Relaxed point defects in B2SeS (R3m)

Each is one defect in a periodic cell, named by the atoms that it adds and removes. Nearby atoms may have rearranged, and its site needn't be the most stable one. Unless it was free, the lattice is the bulk crystal's, which may come from another functional.

One interstitial H atom (B24HS12Se12, charge +1), loosely relaxed in HSE06:
49
Lattice="-4.7345 8.2004 0 -6.3127 1.8223 -6.9392 -7.8908 0.9112 6.9392" pbc="T T T"
B -11.046 10.019 -6.935
B -6.311 1.821 -5.254
B -7.883 4.56 -5.23
B -9.46 7.291 -5.229
Se -7.878 2.729 -4.321
Se -9.459 5.468 -4.306
Se -11.04 8.206 -4.321
H -6.318 1.818 -1.967
S -3.144 1.823 -0.776
S -11.058 4.548 -0.776
S -14.206 4.553 -0.788
S -7.902 4.556 -0.774
S -4.727 4.563 -0.777
S -15.775 7.291 -0.776
S -12.635 7.277 -0.775
S -9.473 7.277 -0.774
S -6.321 7.282 -0.781
S -17.362 10.018 -0.788
S -14.218 10.018 -0.776
S -6.314 1.82 -0.614
B -11.063 2.733 0.022
B -7.975 2.773 0.036
B -4.648 2.78 0.032
B -12.63 5.447 0.022
B -15.76 5.472 0.023
B -9.487 5.453 0.025
B -6.314 5.469 0.028
B -11.052 8.103 0.036
B -17.342 8.21 0.023
B -14.206 8.195 0.034
B -7.886 8.193 0.028
B -11.044 2.729 1.709
B -7.888 2.735 1.725
B -4.729 2.734 1.722
B -12.626 5.47 1.709
B -9.466 5.467 1.711
B -6.315 5.467 1.713
B -14.199 8.201 1.719
B -11.043 8.2 1.726
B -7.891 8.197 1.713
Se -4.723 0.911 2.641
Se -12.626 3.64 2.616
Se -9.465 3.645 2.632
Se -6.303 3.648 2.64
Se -14.196 6.377 2.636
Se -11.041 6.376 2.632
Se -7.886 6.378 2.636
Se -15.775 9.112 2.636
Se -12.616 9.113 2.64

One interstitial H atom (B24HS12Se12, atomic moments summing to 0.4 μB), loosely relaxed in HSE06:
49
Lattice="-4.7345 8.2004 0 -6.3127 1.8223 -6.9392 -7.8908 0.9112 6.9392" pbc="T T T"
B -7.882 4.56 -6.924
B -6.317 1.819 -5.255
B -7.885 4.565 -5.236
B -9.457 7.292 -5.235
Se -7.887 2.733 -4.329
Se -9.453 5.476 -4.296
Se -11.044 8.203 -4.328
H -6.347 1.793 -1.841
S -3.164 1.833 -0.775
S -14.201 4.548 -0.78
S -11.05 4.555 -0.771
S -7.923 4.562 -0.778
S -4.727 4.552 -0.778
S -9.478 7.248 -0.776
S -15.772 7.296 -0.786
S -12.611 7.259 -0.779
S -6.325 7.279 -0.791
S -17.355 10.028 -0.781
S -14.207 10.036 -0.777
S -6.327 1.824 -0.481
B -11.051 2.734 0.019
B -7.962 2.821 0.019
B -4.648 2.798 0.038
B -12.625 5.455 0.021
B -9.449 5.484 0.027
B -6.323 5.467 0.019
B -11.014 8.056 0.018
B -17.349 8.21 0.016
B -14.189 8.201 0.013
B -7.894 8.181 0.016
B -4.74 8.193 0.002
B -11.043 2.73 1.706
B -7.905 2.749 1.711
B -4.718 2.746 1.723
B -12.624 5.466 1.709
B -9.469 5.468 1.714
B -6.319 5.469 1.705
B -14.198 8.199 1.697
B -11.042 8.165 1.709
B -7.891 8.192 1.702
Se -4.734 0.909 2.612
Se -12.63 3.636 2.614
Se -9.472 3.647 2.643
Se -6.31 3.645 2.622
Se -14.196 6.38 2.629
Se -7.885 6.381 2.638
Se -15.769 9.111 2.629
Se -12.615 9.112 2.604
Se -11.047 6.365 2.653

One interstitial H atom (B24HS12Se12, charge -1), relaxed in HSE06:
49
Lattice="-4.7345 8.2004 0 -6.3127 1.8223 -6.9392 -7.8908 0.9112 6.9392" pbc="T T T"
B -7.888 4.55 -6.92
B -6.316 1.811 -5.26
B -9.456 7.256 -5.279
B -7.882 4.562 -5.234
Se -11.034 8.181 -4.363
Se -7.866 2.743 -4.304
Se -9.462 5.463 -4.307
S -11.215 4.452 -0.861
S -7.894 4.479 -0.866
S -4.589 4.461 -0.864
S -6.305 1.804 -0.791
S -14.261 4.53 -0.783
S -15.725 7.269 -0.781
S -12.601 7.261 -0.79
S -6.364 7.336 -0.796
S -9.424 7.355 -0.784
S -17.4 9.946 -0.792
S -14.212 10.001 -0.79
S -3.152 1.837 -0.747
B -11.114 2.732 -0.035
B -7.893 2.7 -0.016
B -4.7 2.765 -0.003
B -12.636 5.387 -0.024
B -3.159 5.388 -0.025
B -14.17 8.173 -0.008
B -11.037 8.189 0.002
B -4.749 8.169 -0.006
B -7.872 8.287 0.035
B -8.937 5.721 0.151
B -6.852 5.716 0.15
H -7.895 6.361 0.557
B -11.058 2.725 1.65
B -7.891 2.724 1.669
B -4.734 2.749 1.684
B -12.631 5.439 1.663
B -14.186 8.195 1.676
B -11.039 8.195 1.685
B -9.399 5.494 1.774
B -6.386 5.501 1.774
B -7.891 8.213 1.762
Se -4.748 0.934 2.632
Se -12.618 3.622 2.604
Se -9.467 3.63 2.588
Se -6.325 3.649 2.597
Se -14.182 6.38 2.612
Se -11.044 6.36 2.58
Se -15.773 9.104 2.586
Se -12.614 9.109 2.607
Se -7.889 6.431 2.877
